Relaxed structures: P63mc ZnO(11-20) on Fddd Ag2SO4(001)

2 cells of ZnO(11-20) on 2 of Ag2SO4(001), with [1-100] along [110]; the film is strained by +4.4% and −3.5% in the plane and −0.7% along its normal. The learned potential PET-MAD placed the film on the substrate, for up to three pairs of terminations. DFT then relaxed up to 6 Å on each side of the interface, with the rest of the substrate held and the rest of the film rigid, and the same atoms of each slab alone.

The interface (24 Ag, 104 O, 12 S and 56 Zn atoms), relaxed in r2SCAN+rVV10:
196
Lattice="2.8872 5.0776 0 -8.6615 5.0776 0 0 0 53.76" pbc="T T F"
O -5.182 3.422 6.886
O 0.593 3.422 6.886
O -6.373 6.726 6.884
O -0.598 6.726 6.884
S -4.33 2.54 7.714
S 1.444 2.54 7.714
Ag -7.146 4.308 7.808
Ag -1.372 4.308 7.808
Ag -4.394 5.886 7.814
Ag 1.38 5.886 7.814
O 0.576 1.674 8.589
O -3.454 3.407 8.576
O -2.311 6.751 8.589
O -6.341 8.484 8.576
O -6.628 4.212 10.175
O -0.854 4.212 10.175
O -4.922 5.945 10.176
O 0.853 5.945 10.176
Ag 0.043 1.814 10.96
Ag -2.936 3.274 10.952
S -5.774 5.078 11.029
S 0 5.078 11.029
Ag -2.844 6.892 10.96
Ag -5.823 8.352 10.952
O -4.93 4.21 11.889
O 0.844 4.21 11.889
O -6.618 5.945 11.889
O -0.844 5.945 11.889
O -0.6 1.671 13.327
O -2.288 3.407 13.327
O -3.487 6.749 13.327
O -5.175 8.484 13.327
S -1.444 2.539 14.185
Ag -4.331 4.38 14.185
Ag 1.444 4.38 14.185
Ag -7.218 5.776 14.185
Ag -1.444 5.776 14.185
S -4.331 7.616 14.185
O -2.288 1.671 15.043
O -0.599 3.407 15.043
O -5.175 6.749 15.043
O -3.487 8.484 15.043
O -3.731 4.21 16.481
O 2.043 4.21 16.481
O -7.817 5.945 16.481
O -2.043 5.945 16.481
S 0 0 17.339
Ag -2.887 1.841 17.339
Ag 0 3.237 17.339
S -2.887 5.078 17.339
Ag -5.774 6.918 17.339
Ag -2.887 8.314 17.339
O -0.844 0.868 18.198
O -2.043 4.21 18.198
O -3.731 5.945 18.198
O -4.93 9.287 18.198
O -4.972 3.503 19.654
O 0.725 3.553 19.662
O -0.748 6.552 19.699
O -6.452 6.707 19.705
Ag -1.292 1.018 20.444
Ag -1.534 4.086 20.414
Ag -7.06 4.494 20.536
S -1.47 7.542 20.546
Ag -4.366 5.701 20.576
S -7.131 7.745 20.55
O -6.104 8.562 21.247
O -2.55 6.864 21.317
O 0.657 2.002 21.548
O -3.425 3.111 21.498
O -1.142 4.716 22.587
O 1.217 5.478 22.657
O -5.934 4.232 22.827
O -5.318 6.547 23.022
S -0.007 5.143 23.402
Ag -5.781 8.735 23.639
Ag -2.725 7.138 23.688
S -5.624 5.322 23.771
O -0.426 6.384 24.154
Ag -0.234 1.63 24.329
O 0.317 4.001 24.333
Ag -2.467 3.514 24.379
O -4.439 4.977 24.625
O -6.816 5.496 24.683
O -5.902 7.935 26.048
O -2.885 7.883 26.029
O -1.809 4.993 26.097
O 1.512 5.786 26.124
Zn -3.43 6.054 26.149
Zn -4.378 9.103 26.143
Zn 1.167 3.885 26.244
Zn -0.379 6.297 26.241
Zn -6.002 6.665 27.541
Zn -4.842 3.557 27.587
Zn -0.386 1.183 27.699
O -3.151 2.546 27.654
O 0.072 3.102 27.652
Zn -1.737 3.908 27.686
O -7.363 5.242 27.67
O -4.423 5.473 27.702
Zn -3.389 6.139 29.246
O -5.952 7.736 29.237
O -2.894 8.044 29.24
Zn -4.552 9.125 29.245
Zn 1.018 3.671 29.293
O -1.676 5.13 29.251
O 1.476 5.586 29.262
Zn -0.275 6.51 29.289
O 0.011 3.017 30.848
Zn -4.819 3.621 30.831
Zn -6.009 6.571 30.826
Zn -0.449 1.103 30.869
O -3.104 2.621 30.85
Zn -1.709 4.005 30.862
O -7.406 5.18 30.858
O -4.329 5.526 30.863
Zn 0.972 3.628 32.449
O -1.645 5.165 32.449
O 1.455 5.541 32.449
Zn -3.359 6.167 32.449
Zn -0.25 6.556 32.45
O -5.976 7.703 32.449
O -2.876 8.08 32.449
Zn -4.581 9.095 32.45
Zn -0.472 1.089 34.053
O -3.089 2.626 34.053
O 0.012 3.002 34.053
Zn -4.803 3.628 34.053
Zn -1.694 4.018 34.054
O -7.42 5.165 34.053
O -4.319 5.541 34.053
Zn -6.025 6.556 34.054
Zn 0.972 3.628 35.657
O -1.645 5.165 35.657
O 1.455 5.541 35.657
Zn -3.359 6.167 35.657
Zn -0.25 6.556 35.658
O -5.976 7.703 35.657
O -2.876 8.08 35.657
Zn -4.581 9.095 35.658
Zn -0.472 1.089 37.261
O -3.089 2.626 37.261
O 0.012 3.002 37.261
Zn -4.803 3.628 37.261
Zn -1.694 4.018 37.262
O -7.42 5.165 37.261
O -4.319 5.541 37.261
Zn -6.025 6.556 37.262
Zn 0.972 3.628 38.865
O -1.645 5.165 38.865
O 1.455 5.541 38.865
Zn -3.359 6.167 38.865
Zn -0.25 6.556 38.866
O -5.976 7.703 38.865
O -2.876 8.08 38.865
Zn -4.581 9.095 38.866
Zn -0.472 1.089 40.469
O -3.089 2.626 40.469
O 0.012 3.002 40.469
Zn -4.803 3.628 40.469
Zn -1.694 4.018 40.47
O -7.42 5.165 40.469
O -4.319 5.541 40.469
Zn -6.025 6.556 40.47
Zn 0.972 3.628 42.073
O -1.645 5.165 42.074
O 1.455 5.541 42.073
Zn -3.359 6.167 42.073
Zn -0.25 6.556 42.074
O -5.976 7.703 42.074
O -2.876 8.08 42.073
Zn -4.581 9.095 42.074
Zn -0.455 1.097 43.647
Zn -4.785 3.636 43.647
Zn -1.691 4.001 43.648
Zn -6.021 6.54 43.648
O -3.086 2.613 43.681
O 0.026 3.009 43.682
O -7.417 5.152 43.681
O -4.305 5.547 43.682
Zn 0.996 3.652 45.324
O -1.651 5.156 45.265
O 1.458 5.557 45.265
Zn -3.335 6.191 45.324
Zn -0.259 6.534 45.327
O -5.982 7.695 45.265
O -2.873 8.096 45.265
Zn -4.59 9.072 45.327
Zn -0.263 1.218 46.62
Zn -4.594 3.756 46.62
Zn -1.687 3.778 46.62
Zn -6.018 6.317 46.62
O -3.13 2.616 46.87
O 0.016 3.048 46.874
O -7.461 5.155 46.87
O -4.315 5.587 46.874

The strained slab of P63mc ZnO(11-20) alone (56 O and 56 Zn atoms), relaxed in r2SCAN+rVV10:
112
Lattice="2.8872 5.0776 0 -8.6615 5.0776 0 0 0 34.56" pbc="T T F"
O -1.698 5.163 6.873
O 1.448 5.593 6.869
O -6.029 7.7 6.873
O -2.882 8.131 6.869
Zn 1.168 3.763 7.125
Zn -3.162 6.301 7.125
Zn -0.255 6.324 7.127
Zn -4.585 8.862 7.127
Zn -0.459 1.119 8.419
Zn -4.789 3.658 8.419
Zn -1.712 4.002 8.416
Zn -6.043 6.541 8.416
O -3.105 2.625 8.482
O 0.004 3.024 8.48
O -7.435 5.164 8.482
O -4.327 5.564 8.48
Zn 0.977 3.64 10.099
O -1.652 5.161 10.061
O 1.458 5.551 10.059
Zn -3.353 6.178 10.099
Zn -0.255 6.548 10.099
O -5.982 7.7 10.06
O -2.873 8.089 10.059
Zn -4.586 9.088 10.1
Zn -0.478 1.093 11.663
O -3.094 2.635 11.676
O 0.001 3.001 11.675
Zn -4.809 3.632 11.663
Zn -1.7 4.021 11.662
O -7.425 5.174 11.677
O -4.33 5.541 11.675
Zn -6.031 6.56 11.662
Zn 0.966 3.63 13.266
O -1.651 5.166 13.267
O 1.45 5.543 13.266
Zn -3.365 6.168 13.266
Zn -0.256 6.558 13.267
O -5.982 7.705 13.267
O -2.881 8.082 13.266
Zn -4.587 9.097 13.267
Zn -0.477 1.091 14.87
O -3.095 2.627 14.871
O 0.006 3.004 14.87
Zn -4.808 3.63 14.87
Zn -1.7 4.019 14.871
O -7.425 5.166 14.871
O -4.325 5.543 14.87
Zn -6.03 6.558 14.871
Zn 0.966 3.63 16.474
O -1.651 5.166 16.475
O 1.45 5.543 16.474
Zn -3.365 6.168 16.474
Zn -0.256 6.558 16.475
O -5.982 7.705 16.475
O -2.881 8.082 16.474
Zn -4.587 9.097 16.475
Zn -0.477 1.091 18.078
O -3.095 2.627 18.079
O 0.006 3.004 18.078
Zn -4.808 3.63 18.078
Zn -1.7 4.019 18.079
O -7.425 5.166 18.079
O -4.325 5.543 18.078
Zn -6.03 6.558 18.079
Zn 0.966 3.63 19.683
O -1.651 5.166 19.683
O 1.45 5.543 19.682
Zn -3.365 6.168 19.683
Zn -0.256 6.558 19.683
O -5.982 7.705 19.683
O -2.881 8.082 19.682
Zn -4.587 9.097 19.683
Zn -0.477 1.091 21.287
O -3.095 2.627 21.287
O 0.006 3.004 21.286
Zn -4.808 3.63 21.287
Zn -1.7 4.019 21.287
O -7.425 5.166 21.287
O -4.325 5.543 21.286
Zn -6.03 6.558 21.287
Zn 0.966 3.63 22.891
O -1.651 5.166 22.891
O 1.45 5.543 22.89
Zn -3.365 6.168 22.891
Zn -0.256 6.558 22.891
O -5.982 7.705 22.891
O -2.881 8.082 22.89
Zn -4.587 9.097 22.891
Zn -0.46 1.099 24.464
O -3.092 2.615 24.498
O 0.02 3.01 24.5
Zn -4.791 3.638 24.464
Zn -1.696 4.003 24.465
O -7.423 5.154 24.498
O -4.311 5.549 24.5
Zn -6.027 6.541 24.465
Zn 0.99 3.654 26.141
O -1.657 5.158 26.082
O 1.452 5.558 26.082
Zn -3.34 6.192 26.141
Zn -0.264 6.535 26.144
O -5.988 7.696 26.082
O -2.878 8.097 26.082
Zn -4.595 9.074 26.144
Zn -0.269 1.219 27.437
Zn -4.599 3.758 27.437
Zn -1.693 3.78 27.437
Zn -6.024 6.318 27.437
O -3.136 2.618 27.688
O 0.01 3.05 27.691
O -7.467 5.156 27.688
O -4.32 5.589 27.691
